Relaxed crystal structures

Nb4Re (R-3m), relaxed in r2SCAN:
{"group": "R-3m", "cell": {"a": 4.558, "c": 14.307}, "sites": [["Nb", "6c", 0, 0, 0.1962], ["Nb", "6c", 0, 0, 0.3966], ["Re", "3a", 0, 0, 0]]}

TiNb4C4 (I4/m), relaxed in PBEsol:
{"group": "I4/m", "cell": {"a": 6.968, "c": 4.442}, "sites": [["Ti", "2a", 0, 0, 0], ["Nb", "8h", 0.187, 0.3875, 0], ["C", "8h", 0.0971, 0.7046, 0]]}

TiNb4C4 (C2/m), relaxed in r2SCAN:
{"group": "C2/m", "cell": {"a": 5.438, "b": 15.67, "c": 5.448, "beta": 110.12}, "sites": [["Ti", "4i", 0.2442, 0, 0.7554], ["Nb", "8j", 0.2434, 0.3038, 0.2657], ["Nb", "8j", 0.2583, 0.0971, 0.2504], ["C", "2a", 0, 0, 0], ["C", "2d", 0, 0.5, 0.5], ["C", "4g", 0, 0.4017, 0], ["C", "4h", 0, 0.1002, 0.5], ["C", "4h", 0, 0.2992, 0.5]]}

TiNb4C4 (C2), relaxed in r2SCAN:
{"group": "C2", "cell": {"a": 5.46, "b": 15.661, "c": 5.478, "beta": 110.24}, "sites": [["Nb", "4c", 0.2435, 0, 0.7575], ["Ti", "4c", 0.2452, 0.3046, 0.2724], ["Nb", "4c", 0.2422, 0.6975, 0.2708], ["Nb", "4c", 0.2595, 0.0984, 0.2527], ["Nb", "4c", 0.2622, 0.9016, 0.2522], ["C", "2a", 0, 0, 0], ["C", "2b", 0, 0.4998, 0.5], ["C", "2a", 0, 0.3957, 0], ["C", "2a", 0, 0.6019, 0], ["C", "2b", 0, 0.1027, 0.5], ["C", "2b", 0, 0.8967, 0.5], ["C", "2b", 0, 0.3, 0.5], ["C", "2b", 0, 0.7043, 0.5]]}
